Relaxed structures from a DFT study of Sb on Sn's site in free-standing monolayer 1T-SnS2

They can include metastable forms and reference structures, such as a clean host or a free molecule. Learned potentials proposed many of the starting structures, and made any amorphous part.

A slab (S72SbSn35, charge +2, net moment 1 μB), relaxed in r2SCAN+rVV10:
108
Lattice="21.931 0 0 -10.9655 18.9928 0 0 0 19" pbc="T T F"
S 5.471 1.065 8.046
S 9.132 1.073 8.047
S 12.799 1.073 8.044
S 16.462 1.064 8.039
S 3.658 4.206 8.044
S 18.276 4.206 8.039
S -1.832 7.367 8.022
S 1.836 7.366 8.023
S 5.496 7.373 8.046
S 16.437 7.374 8.043
S -3.671 10.544 8.005
S 0.001 10.543 7.987
S 3.674 10.542 8.004
S 7.329 10.549 8.045
S 14.603 10.55 8.045
S -5.503 13.724 8.025
S -1.835 13.723 7.989
S 1.837 13.723 7.986
S 5.505 13.722 8.022
S 9.153 13.723 8.041
S 12.78 13.724 8.043
S -3.669 16.9 8.026
S 0 16.903 8.005
S 3.671 16.899 8.021
S 1.787 1.031 8.057
S 20.148 1.031 8.054
S 0.002 4.197 8.054
S 7.312 4.221 8.065
S 10.965 4.227 8.075
S 14.619 4.222 8.06
S 9.143 7.384 8.075
S 12.788 7.385 8.074
S 10.966 10.551 8.063
S -7.33 16.896 8.057
S 7.332 16.896 8.052
S 10.967 16.932 8.055
Sn 0.001 12.663 9.446
Sb 0.001 0.001 9.519
Sn 3.684 0.001 9.521
Sn 7.321 0.001 9.512
Sn 10.966 0.001 9.499
Sn 14.612 0.002 9.507
Sn 18.249 0.001 9.515
Sn -1.841 3.19 9.516
Sn 1.843 3.19 9.519
Sn 5.495 3.172 9.533
Sn 9.144 3.17 9.541
Sn 12.788 3.17 9.539
Sn 16.438 3.172 9.527
Sn -3.66 6.34 9.505
Sn 0.001 6.343 9.493
Sn 3.662 6.34 9.509
Sn 7.317 6.334 9.54
Sn 14.615 6.334 9.537
Sn -5.482 9.497 9.497
Sn -1.826 9.505 9.46
Sn 1.829 9.505 9.46
Sn 5.484 9.497 9.498
Sn 9.139 9.489 9.541
Sn 12.793 9.49 9.54
Sn -7.305 12.654 9.51
Sn -3.648 12.659 9.463
Sn 3.65 12.659 9.46
Sn 7.307 12.654 9.508
Sn 10.966 12.65 9.53
Sn -9.124 15.804 9.518
Sn -5.472 15.823 9.498
Sn -1.82 15.825 9.463
Sn 1.823 15.825 9.46
Sn 5.474 15.823 9.492
Sn 9.125 15.804 9.515
Sn 10.966 6.331 9.55
S 0.001 8.451 10.945
S -1.819 11.611 10.925
S 1.822 11.612 10.924
S -3.646 14.768 10.948
S 0.002 14.765 10.925
S 3.649 14.769 10.944
S 0 2.062 10.98
S 3.639 2.102 10.98
S 7.304 2.098 10.994
S 10.967 2.091 10.997
S 14.629 2.097 10.989
S 18.292 2.102 10.974
S -1.816 5.276 10.98
S 1.817 5.277 10.983
S 5.468 5.278 10.993
S 9.133 5.273 11.014
S 12.801 5.273 11.011
S 16.465 5.277 10.988
S 10.966 8.449 11.013
S -3.637 8.451 10.959
S 3.639 8.452 10.961
S 7.293 8.452 10.997
S 14.64 8.452 10.995
S -5.465 11.616 10.961
S 5.467 11.617 10.96
S 9.13 11.62 10.991
S 12.802 11.62 10.991
S -7.305 14.783 10.984
S 7.306 14.783 10.98
S 10.965 14.792 10.977
S -5.488 17.929 10.986
S -1.826 17.919 10.963
S 1.83 17.919 10.96
S 5.49 17.929 10.98
S -9.18 17.963 10.982
S 9.18 17.963 10.979

A slab (S72SbSn35, charge +1), relaxed in r2SCAN+rVV10:
108
Lattice="21.931 0 0 -10.9655 18.9928 0 0 0 19" pbc="T T F"
S 20.151 1.035 8.042
S 5.472 1.057 8.038
S 9.131 1.055 8.035
S 12.793 1.056 8.023
S 16.46 1.059 8.015
S 3.649 4.21 8.041
S 7.307 4.218 8.033
S 10.963 4.22 8.026
S 14.622 4.222 8.022
S 18.285 4.214 8.03
S 5.477 7.378 8.033
S 9.137 7.382 8.022
S 12.794 7.385 8.023
S 16.454 7.384 8.036
S -0.002 10.545 8.043
S 3.652 10.546 8.031
S 10.968 10.55 8.013
S -3.654 10.551 8.044
S 7.31 10.55 8.016
S 14.623 10.554 8.03
S -5.487 13.725 8.045
S -1.833 13.718 8.041
S 1.826 13.717 8.028
S 5.487 13.721 8.02
S 9.146 13.727 8.006
S 12.792 13.728 8.019
S -3.665 16.887 8.048
S -0.005 16.884 8.032
S 3.66 16.887 8.024
S 7.326 16.893 8.032
S 10.971 16.936 8.037
S 1.788 1.035 8.053
S 0.002 4.207 8.064
S -1.824 7.377 8.053
S 1.825 7.374 8.052
S -7.321 16.894 8.056
Sb 0.001 -0.001 9.505
Sn 3.688 0.001 9.515
Sn 7.321 0 9.511
Sn 10.966 0 9.497
Sn 14.611 0 9.487
Sn 18.244 0.001 9.491
Sn -1.844 3.193 9.511
Sn 1.844 3.194 9.519
Sn 5.494 3.172 9.505
Sn 9.142 3.167 9.498
Sn 12.789 3.167 9.489
Sn 16.437 3.173 9.487
Sn -3.659 6.339 9.51
Sn 0 6.344 9.527
Sn 3.66 6.339 9.513
Sn 7.314 6.333 9.496
Sn 10.966 6.331 9.491
Sn 14.617 6.333 9.493
Sn -5.483 9.496 9.505
Sn -1.828 9.501 9.516
Sn 1.828 9.501 9.51
Sn 5.483 9.496 9.492
Sn 9.138 9.492 9.481
Sn 12.793 9.492 9.488
Sn 10.965 12.649 9.475
Sn -7.306 12.654 9.5
Sn -3.651 12.66 9.511
Sn 0 12.662 9.503
Sn 3.652 12.659 9.491
Sn 7.306 12.654 9.479
Sn -9.121 15.799 9.5
Sn -5.471 15.821 9.519
Sn -1.824 15.826 9.507
Sn 1.824 15.825 9.493
Sn 5.471 15.821 9.49
Sn 9.12 15.799 9.486
S 9.137 11.617 10.943
S 10.961 14.785 10.942
S -0.003 2.057 10.972
S 3.643 2.102 10.97
S 7.307 2.108 10.97
S 10.969 2.109 10.961
S 14.628 2.104 10.952
S 18.285 2.098 10.952
S -1.824 5.266 10.989
S 1.823 5.269 10.994
S 5.48 5.274 10.97
S 9.138 5.277 10.962
S 12.795 5.274 10.958
S 16.451 5.268 10.962
S -3.656 8.44 10.978
S 0.002 8.445 10.985
S 3.658 8.445 10.973
S 7.312 8.446 10.956
S 10.964 8.447 10.953
S 14.618 8.442 10.962
S -5.486 11.609 10.973
S -1.825 11.61 10.977
S 1.832 11.611 10.968
S 5.487 11.613 10.954
S 12.787 11.615 10.952
S -7.318 14.779 10.979
S -3.652 14.772 10.98
S 0.005 14.773 10.968
S 3.658 14.773 10.958
S 7.313 14.78 10.957
S -5.491 17.935 10.988
S -1.825 17.937 10.973
S 1.834 17.936 10.959
S 5.492 17.933 10.961
S -9.183 17.958 10.968
S 9.176 17.957 10.954

A slab (S72SbSn35, net moment 1 μB), relaxed in r2SCAN+rVV10:
108
Lattice="21.931 0 0 -10.9655 18.9928 0 0 0 19" pbc="T T F"
S 1.869 1.078 8.012
S 5.489 1.056 8.038
S 9.142 1.057 8.049
S 16.442 1.056 8.043
S 20.059 1.078 8.014
S -0.001 4.224 8.035
S 3.66 4.225 8.035
S 7.315 4.222 8.045
S 14.617 4.222 8.048
S 18.271 4.223 8.038
S -1.828 7.39 8.038
S 1.827 7.391 8.038
S 5.487 7.389 8.044
S 16.444 7.388 8.045
S 7.311 10.549 8.047
S 10.965 10.548 8.048
S 14.62 10.548 8.047
S -3.657 10.552 8.043
S 0 10.553 8.042
S 3.657 10.552 8.044
S -5.48 13.716 8.043
S -1.827 13.718 8.045
S 1.828 13.718 8.047
S 5.48 13.717 8.045
S 9.136 13.711 8.042
S 12.794 13.711 8.041
S 10.965 16.832 8.016
S -7.307 16.88 8.041
S -3.651 16.88 8.044
S 0.001 16.884 8.049
S 3.652 16.881 8.047
S 7.306 16.881 8.043
S 12.79 1.057 8.05
S 10.966 4.221 8.052
S 9.139 7.386 8.051
S 12.792 7.386 8.052
Sb 0 -0.001 9.498
Sn 3.669 0 9.501
Sn 7.315 0 9.511
Sn 10.966 0 9.517
Sn 14.616 0 9.514
Sn 18.262 0.001 9.506
Sn -1.834 3.177 9.5
Sn 1.834 3.178 9.497
Sn 5.486 3.168 9.506
Sn 9.139 3.166 9.517
Sn 12.792 3.166 9.518
Sn 16.444 3.168 9.51
Sn -3.657 6.335 9.506
Sn 0 6.335 9.501
Sn 3.657 6.335 9.505
Sn 7.311 6.331 9.514
Sn 10.965 6.331 9.519
Sn 14.62 6.331 9.516
Sn -5.483 9.496 9.511
Sn -1.828 9.497 9.506
Sn 1.828 9.497 9.507
Sn 5.483 9.496 9.511
Sn 9.137 9.495 9.516
Sn 12.793 9.495 9.516
Sn -7.308 12.658 9.51
Sn -3.654 12.661 9.509
Sn 0 12.662 9.51
Sn 3.655 12.661 9.511
Sn 7.308 12.658 9.512
Sn 10.965 12.658 9.511
Sn -9.131 15.814 9.504
Sn -5.479 15.826 9.507
Sn -1.826 15.827 9.512
Sn 1.827 15.827 9.514
Sn 5.479 15.825 9.511
Sn 9.13 15.815 9.505
S 3.654 2.112 10.965
S 7.308 2.113 10.977
S 10.965 2.11 10.984
S 14.622 2.113 10.98
S 18.277 2.112 10.969
S 0.001 2.156 10.983
S -1.827 5.278 10.969
S 1.828 5.277 10.968
S 5.483 5.275 10.974
S 9.136 5.276 10.982
S 12.794 5.276 10.984
S 16.448 5.275 10.977
S -3.654 8.442 10.974
S 0 8.441 10.971
S 3.655 8.442 10.974
S 7.309 8.441 10.98
S 10.965 8.442 10.983
S 14.622 8.442 10.981
S -5.481 11.605 10.977
S -1.828 11.606 10.975
S 1.828 11.605 10.976
S 5.481 11.605 10.978
S 9.139 11.606 10.979
S 12.792 11.606 10.979
S -7.309 14.771 10.974
S -3.655 14.771 10.976
S 0 14.771 10.979
S 3.655 14.771 10.979
S 7.31 14.771 10.976
S 10.965 14.773 10.97
S -9.099 17.916 10.986
S -5.482 17.938 10.974
S -1.827 17.937 10.98
S 1.826 17.937 10.982
S 5.482 17.937 10.977
S 9.101 17.917 10.988

A slab (S72SbSn35, charge +1), relaxed in HSE06:
108
Lattice="21.9573 0 0 -10.9787 19.0156 0 0 0 19" pbc="T T F"
S 5.479 1.055 8.036
S 9.146 1.054 8.043
S 12.812 1.054 8.045
S 16.479 1.056 8.04
S 3.653 4.217 8.038
S 7.319 4.226 8.035
S 10.979 4.226 8.037
S 14.639 4.226 8.037
S 18.304 4.217 8.041
S 5.486 7.394 8.045
S 9.149 7.396 8.037
S 12.809 7.396 8.038
S 16.472 7.394 8.047
S 7.319 10.569 8.046
S 10.979 10.565 8.037
S 14.639 10.568 8.046
S 9.153 13.744 8.039
S 12.804 13.743 8.038
S 1.781 1.029 8.054
S 20.175 1.029 8.057
S -0.001 4.21 8.065
S -1.827 7.388 8.061
S 1.827 7.388 8.06
S -3.659 10.565 8.058
S 0 10.562 8.062
S 3.659 10.565 8.058
S -5.494 13.74 8.06
S -1.831 13.734 8.061
S 1.832 13.734 8.062
S 5.495 13.74 8.061
S -7.332 16.91 8.064
S -3.667 16.904 8.058
S 0.001 16.901 8.057
S 3.668 16.904 8.06
S 7.332 16.911 8.066
S 10.979 16.958 8.054
Sb 0.001 -0.001 9.498
Sn 3.691 0 9.498
Sn 7.329 0 9.498
Sn 10.979 0 9.499
Sn 14.629 0 9.5
Sn 18.267 0.001 9.501
Sn -1.845 3.196 9.502
Sn 1.844 3.196 9.499
Sn 5.5 3.176 9.483
Sn 9.153 3.171 9.488
Sn 12.805 3.171 9.489
Sn 16.457 3.176 9.487
Sn -3.664 6.346 9.502
Sn 3.664 6.346 9.501
Sn 7.322 6.341 9.488
Sn 10.979 6.339 9.488
Sn 14.635 6.341 9.491
Sn 0 6.352 9.515
Sn -5.489 9.508 9.502
Sn -1.83 9.512 9.512
Sn 1.83 9.512 9.512
Sn 5.489 9.508 9.501
Sn 9.148 9.504 9.49
Sn 12.809 9.504 9.49
Sn -7.314 12.669 9.501
Sn -3.656 12.675 9.512
Sn 0 12.677 9.513
Sn 3.656 12.675 9.512
Sn 7.314 12.669 9.502
Sn 10.978 12.664 9.485
Sn -9.133 15.819 9.498
Sn -5.477 15.84 9.514
Sn -1.826 15.845 9.51
Sn 1.826 15.845 9.511
Sn 5.478 15.84 9.516
Sn 9.132 15.82 9.499
S 0.001 2.057 10.944
S 3.645 2.104 10.932
S 7.311 2.111 10.939
S 10.978 2.114 10.943
S 14.646 2.112 10.941
S 18.312 2.104 10.936
S 5.484 5.275 10.94
S 9.147 5.281 10.938
S 12.81 5.281 10.94
S 16.473 5.276 10.943
S 7.32 8.45 10.943
S 10.978 8.454 10.939
S 14.637 8.451 10.945
S 9.152 11.628 10.942
S 12.805 11.629 10.941
S 10.979 14.808 10.933
S -9.195 17.987 10.943
S 9.197 17.987 10.944
S -1.825 5.272 10.963
S 1.825 5.272 10.962
S -3.66 8.448 10.957
S 3.66 8.448 10.956
S 0 8.451 10.965
S -5.493 11.623 10.956
S -1.83 11.621 10.964
S 1.83 11.62 10.964
S 5.493 11.622 10.957
S -7.325 14.8 10.961
S -3.66 14.791 10.964
S 0 14.791 10.963
S 3.66 14.79 10.965
S 7.326 14.799 10.962
S -5.5 17.961 10.96
S -1.833 17.962 10.954
S 1.833 17.962 10.955
S 5.5 17.96 10.962

A slab (S72SbSn35, net moment 1 μB), relaxed in HSE06:
108
Lattice="21.9573 0 0 -10.9787 19.0156 0 0 0 19" pbc="T T F"
S 1.872 1.08 8.035
S 5.491 1.055 8.048
S 9.147 1.054 8.035
S 12.807 1.054 8.03
S 16.467 1.055 8.037
S 20.088 1.081 8.03
S 3.659 4.228 8.048
S 7.316 4.224 8.035
S 10.977 4.224 8.026
S 14.639 4.225 8.029
S 18.3 4.228 8.041
S -1.826 7.396 8.043
S 1.827 7.396 8.045
S 5.486 7.395 8.036
S 9.146 7.395 8.027
S 12.81 7.396 8.026
S 16.47 7.396 8.033
S -3.657 10.565 8.037
S 0 10.564 8.04
S 3.657 10.564 8.036
S 7.316 10.563 8.031
S 10.979 10.566 8.03
S 14.641 10.565 8.033
S -5.486 13.735 8.041
S -1.83 13.733 8.038
S 1.829 13.733 8.036
S 5.486 13.734 8.035
S 9.148 13.732 8.038
S 12.812 13.733 8.041
S -3.66 16.901 8.042
S -0.001 16.901 8.034
S 3.659 16.9 8.035
S 7.319 16.902 8.044
S 10.981 16.859 8.031
S 0.001 4.227 8.053
S -7.318 16.904 8.054
Sb 0.001 -0.001 9.501
Sn 3.674 0 9.505
Sn 7.324 0 9.493
Sn 10.979 0 9.483
Sn 14.633 0 9.484
Sn 18.284 0 9.495
Sn -1.835 3.18 9.5
Sn 1.835 3.181 9.504
Sn 5.492 3.171 9.496
Sn 9.149 3.169 9.482
Sn 12.807 3.169 9.478
Sn 16.464 3.171 9.486
Sn -3.662 6.342 9.49
Sn 0 6.342 9.499
Sn 3.662 6.344 9.495
Sn 7.319 6.339 9.483
Sn 10.978 6.338 9.475
Sn 14.637 6.339 9.479
Sn -5.489 9.508 9.484
Sn -1.829 9.509 9.49
Sn 1.829 9.509 9.491
Sn 5.489 9.508 9.484
Sn 9.148 9.506 9.479
Sn 12.809 9.507 9.479
Sn -7.316 12.673 9.489
Sn -3.658 12.676 9.488
Sn 0 12.677 9.487
Sn 3.658 12.677 9.485
Sn 7.316 12.672 9.484
Sn 10.978 12.673 9.487
Sn -9.142 15.834 9.501
Sn -5.485 15.845 9.496
Sn -1.828 15.846 9.488
Sn 1.829 15.846 9.484
Sn 5.485 15.844 9.487
Sn 9.14 15.835 9.496
S 7.326 2.116 10.941
S 10.98 2.114 10.93
S 14.633 2.116 10.933
S 18.291 2.115 10.942
S -1.835 5.289 10.948
S 5.496 5.286 10.941
S 9.152 5.283 10.929
S 12.806 5.283 10.926
S 16.461 5.284 10.935
S 10.979 8.449 10.926
S -3.662 8.454 10.939
S 0 8.456 10.945
S 3.662 8.456 10.941
S 7.321 8.452 10.931
S 14.636 8.45 10.93
S -5.488 11.617 10.938
S -1.829 11.621 10.939
S 1.83 11.623 10.938
S 5.488 11.619 10.935
S 9.149 11.614 10.933
S 12.807 11.614 10.935
S -7.315 14.782 10.947
S -3.655 14.788 10.942
S 0.001 14.79 10.937
S 3.657 14.789 10.937
S 7.313 14.782 10.941
S 10.977 14.783 10.943
S -1.824 17.959 10.938
S 1.827 17.96 10.934
S 5.481 17.958 10.94
S 3.665 2.116 10.951
S -0.001 2.165 10.974
S 1.834 5.29 10.951
S -9.106 17.933 10.974
S 9.103 17.932 10.968
S -5.48 17.957 10.95

A slab (S72SbSn35, charge -1), relaxed in r2SCAN+rVV10:
108
Lattice="21.931 0 0 -10.9655 18.9928 0 0 0 19" pbc="T T F"
S 1.952 1.128 7.992
S 5.503 1.06 8.049
S 9.146 1.064 8.049
S 12.783 1.064 8.046
S 16.429 1.06 8.044
S 19.981 1.129 7.988
S 0.001 4.238 8.031
S -1.827 7.397 8.034
S 1.828 7.396 8.035
S -3.658 10.548 8.033
S 3.659 10.547 8.033
S 0 10.551 8.026
S -5.473 13.711 8.027
S -1.827 13.715 8.021
S 1.826 13.715 8.019
S 5.474 13.71 8.023
S 9.132 13.697 8.044
S 12.801 13.697 8.046
S 10.967 16.742 7.987
S -7.296 16.876 8.024
S -3.646 16.878 8.025
S -0.001 16.887 8.025
S 3.645 16.877 8.02
S 7.297 16.875 8.019
S 3.668 4.238 8.055
S 7.316 4.225 8.065
S 10.965 4.224 8.068
S 14.615 4.226 8.062
S 18.264 4.238 8.051
S 5.493 7.39 8.056
S 9.139 7.385 8.07
S 12.792 7.385 8.07
S 16.439 7.391 8.054
S 7.311 10.538 8.051
S 10.966 10.543 8.062
S 14.62 10.539 8.052
Sb 0.001 0 9.497
Sn 3.655 0.001 9.502
Sn 7.314 0 9.506
Sn 10.966 0 9.505
Sn 14.618 0 9.501
Sn 18.277 0 9.496
Sn -1.827 3.165 9.504
Sn 1.827 3.165 9.508
Sn 5.479 3.164 9.526
Sn 9.137 3.165 9.531
Sn 12.795 3.165 9.528
Sn 16.453 3.163 9.521
Sn -3.656 6.334 9.513
Sn 0 6.326 9.498
Sn 3.657 6.334 9.516
Sn 7.309 6.33 9.535
Sn 10.966 6.331 9.538
Sn 14.623 6.33 9.533
Sn -5.482 9.497 9.513
Sn -1.827 9.495 9.494
Sn 1.828 9.495 9.495
Sn 5.483 9.497 9.514
Sn 9.138 9.498 9.532
Sn 12.793 9.498 9.532
Sn -7.309 12.659 9.507
Sn -3.656 12.663 9.489
Sn 0 12.662 9.484
Sn 3.657 12.663 9.487
Sn 7.309 12.66 9.504
Sn 10.966 12.667 9.519
Sn -9.138 15.827 9.499
Sn -5.487 15.83 9.488
Sn -1.829 15.828 9.485
Sn 1.829 15.828 9.483
Sn 5.487 15.83 9.483
Sn 9.138 15.828 9.496
S 0.001 14.772 10.949
S 3.651 14.771 10.95
S 3.667 2.115 10.984
S 7.319 2.113 10.99
S 10.967 2.104 10.988
S 14.614 2.113 10.985
S 18.264 2.114 10.98
S -0.001 2.247 11.013
S -1.834 5.29 10.968
S 1.834 5.291 10.97
S 5.491 5.279 10.994
S 9.139 5.276 11
S 12.793 5.275 10.999
S 16.44 5.278 10.99
S 0 8.448 10.962
S 7.307 8.445 10.993
S 10.966 8.441 11
S 14.624 8.444 10.992
S -3.654 8.452 10.973
S 3.654 8.453 10.974
S -5.473 11.605 10.969
S -1.826 11.61 10.954
S 1.827 11.61 10.954
S 5.474 11.606 10.968
S 9.138 11.6 10.986
S 12.793 11.6 10.987
S -7.3 14.76 10.96
S -3.65 14.771 10.954
S 7.3 14.761 10.956
S 10.965 14.761 10.976
S -9.019 17.868 11.008
S -5.466 17.934 10.961
S -1.819 17.931 10.965
S 1.821 17.931 10.962
S 5.466 17.935 10.955
S 9.017 17.867 11.006

A slab (S72SbSn35, charge -1), relaxed in HSE06:
108
Lattice="21.9573 0 0 -10.9787 19.0156 0 0 0 19" pbc="T T F"
S 1.959 1.13 8.002
S 9.157 1.059 8.047
S 12.801 1.06 8.047
S 19.995 1.133 8.002
S 0 4.244 8.033
S -1.83 7.407 8.032
S 1.83 7.407 8.032
S 5.496 7.4 8.045
S 16.461 7.401 8.046
S -3.66 10.564 8.034
S 0 10.568 8.03
S 3.661 10.564 8.033
S 7.318 10.556 8.046
S 14.64 10.556 8.046
S -5.479 13.728 8.033
S -1.827 13.732 8.03
S 1.827 13.732 8.031
S 5.479 13.728 8.033
S 10.98 16.756 8.004
S -7.303 16.894 8.034
S -3.648 16.897 8.034
S 0.001 16.904 8.035
S 3.649 16.897 8.034
S 7.304 16.894 8.035
S 5.512 1.057 8.053
S 16.446 1.057 8.055
S 3.671 4.243 8.053
S 7.323 4.227 8.054
S 10.979 4.226 8.055
S 14.635 4.228 8.055
S 18.286 4.244 8.055
S 9.15 7.395 8.054
S 12.808 7.395 8.055
S 10.979 10.561 8.054
S 9.14 13.715 8.054
S 12.819 13.714 8.053
Sn 3.66 0 9.497
Sn 7.324 0 9.495
Sn 10.979 0 9.493
Sn 14.635 0 9.495
Sn 18.3 0 9.499
Sn -1.828 3.168 9.499
Sn 1.828 3.169 9.498
Sn 5.485 3.167 9.507
Sn 9.148 3.169 9.505
Sn 12.811 3.169 9.505
Sn 16.473 3.167 9.508
Sn -3.661 6.342 9.494
Sn 0 6.334 9.481
Sn 3.661 6.342 9.493
Sn 7.318 6.337 9.504
Sn 10.979 6.339 9.505
Sn 14.64 6.337 9.505
Sn -5.489 9.508 9.492
Sn -1.829 9.506 9.479
Sn 1.83 9.506 9.479
Sn 5.49 9.508 9.491
Sn 9.15 9.509 9.504
Sn 12.808 9.509 9.504
Sn -7.316 12.674 9.494
Sn -3.66 12.678 9.48
Sn 0 12.677 9.478
Sn 3.661 12.678 9.48
Sn 7.317 12.674 9.494
Sn 10.979 12.682 9.507
Sn -9.148 15.846 9.498
Sn -5.492 15.849 9.482
Sn -1.831 15.847 9.481
Sn 1.832 15.847 9.481
Sn 5.494 15.849 9.483
Sn 9.147 15.847 9.499
Sb -10.977 19.013 9.5
S -1.84 5.306 10.937
S 1.842 5.306 10.936
S -3.661 8.462 10.939
S 0.001 8.457 10.93
S 3.662 8.462 10.938
S 7.319 8.452 10.95
S -5.481 11.615 10.939
S -1.828 11.621 10.929
S 1.829 11.621 10.929
S 5.482 11.614 10.939
S -7.304 14.769 10.937
S -3.654 14.787 10.932
S 0 14.789 10.93
S 3.655 14.787 10.932
S 7.304 14.768 10.938
S -5.464 17.957 10.938
S -1.82 17.956 10.94
S 1.821 17.956 10.94
S 5.465 17.957 10.938
S 3.677 2.122 10.958
S 7.331 2.12 10.954
S 10.979 2.113 10.951
S 14.627 2.12 10.955
S 18.281 2.123 10.961
S 0.002 2.273 10.998
S 5.501 5.289 10.953
S 9.152 5.284 10.954
S 12.805 5.285 10.954
S 16.457 5.29 10.954
S 10.979 8.448 10.954
S 14.639 8.452 10.95
S 9.149 11.607 10.954
S 12.809 11.608 10.954
S 10.979 14.771 10.959
S -9.015 17.882 10.994
S 9.013 17.879 10.998

A slab (S72SbSn35, charge -2, net moment 1 μB), relaxed in r2SCAN+rVV10:
108
Lattice="21.931 0 0 -10.9655 18.9928 0 0 0 19" pbc="T T F"
S 1.943 1.121 7.986
S 5.508 1.059 8.046
S 9.136 1.061 8.047
S 12.793 1.064 8.047
S 16.422 1.057 8.045
S 19.984 1.129 7.984
S -0.002 4.23 8.019
S 3.667 4.236 8.045
S 18.267 4.239 8.042
S -1.837 7.4 8.024
S 1.837 7.403 8.027
S 5.483 7.393 8.047
S 16.448 7.397 8.045
S -3.662 10.542 8.033
S 3.657 10.542 8.035
S 0.004 10.557 8.03
S -5.483 13.71 8.033
S -1.815 13.721 8.032
S 1.818 13.717 8.032
S 5.484 13.715 8.034
S 10.969 16.745 7.993
S -7.299 16.866 8.03
S -3.642 16.877 8.034
S -0.003 16.876 8.035
S 3.649 16.877 8.033
S 7.296 16.867 8.028
S 7.312 4.214 8.055
S 10.967 4.224 8.06
S 14.61 4.214 8.052
S 9.149 7.39 8.062
S 12.779 7.386 8.059
S 7.313 10.544 8.053
S 10.961 10.536 8.059
S 14.623 10.544 8.05
S 9.124 13.699 8.052
S 12.809 13.701 8.051
Sb 0.003 -0.002 9.496
Sn 3.656 -0.001 9.504
Sn 7.314 0 9.509
Sn 10.966 0.001 9.512
Sn 14.619 0.001 9.509
Sn 18.279 0.002 9.501
Sn -1.827 3.166 9.498
Sn 1.823 3.166 9.499
Sn 5.478 3.164 9.519
Sn 9.136 3.165 9.525
Sn 12.794 3.165 9.524
Sn 16.452 3.166 9.515
Sn -3.657 6.335 9.503
Sn -0.001 6.33 9.489
Sn 3.656 6.334 9.505
Sn 7.309 6.33 9.527
Sn 10.965 6.331 9.531
Sn 14.622 6.331 9.524
Sn -5.482 9.496 9.511
Sn -1.827 9.496 9.496
Sn 1.829 9.496 9.497
Sn 5.483 9.497 9.514
Sn 9.138 9.497 9.53
Sn 12.794 9.496 9.528
Sn -7.308 12.658 9.514
Sn -3.655 12.662 9.5
Sn 0.002 12.662 9.498
Sn 3.658 12.663 9.501
Sn 7.309 12.66 9.515
Sn 10.966 12.663 9.526
Sn -9.136 15.824 9.507
Sn -5.484 15.827 9.498
Sn -1.827 15.828 9.5
Sn 1.831 15.829 9.5
Sn 5.487 15.83 9.498
Sn 9.139 15.828 9.508
S 3.665 2.123 10.979
S 7.314 2.115 10.987
S 10.97 2.118 10.99
S 14.613 2.116 10.985
S 18.268 2.124 10.978
S -0.003 2.253 11.01
S -1.841 5.289 10.96
S 1.841 5.291 10.961
S 5.48 5.276 10.987
S 9.149 5.275 10.996
S 12.784 5.271 10.994
S 16.452 5.28 10.986
S -3.658 8.447 10.971
S 3.653 8.448 10.973
S 10.963 8.438 10.997
S 0.004 8.453 10.963
S 7.31 8.451 10.993
S 14.629 8.451 10.991
S -5.483 11.597 10.977
S -1.814 11.606 10.967
S 1.818 11.603 10.967
S 5.486 11.602 10.979
S 9.131 11.594 10.994
S 12.803 11.597 10.994
S -7.302 14.757 10.97
S -3.646 14.78 10.969
S -0.001 14.77 10.967
S 3.657 14.781 10.969
S 7.301 14.759 10.97
S 10.969 14.767 10.986
S -9.026 17.867 11.013
S -5.459 17.936 10.968
S -1.828 17.93 10.976
S 1.832 17.934 10.976
S 5.463 17.936 10.966
S 9.023 17.87 11.016
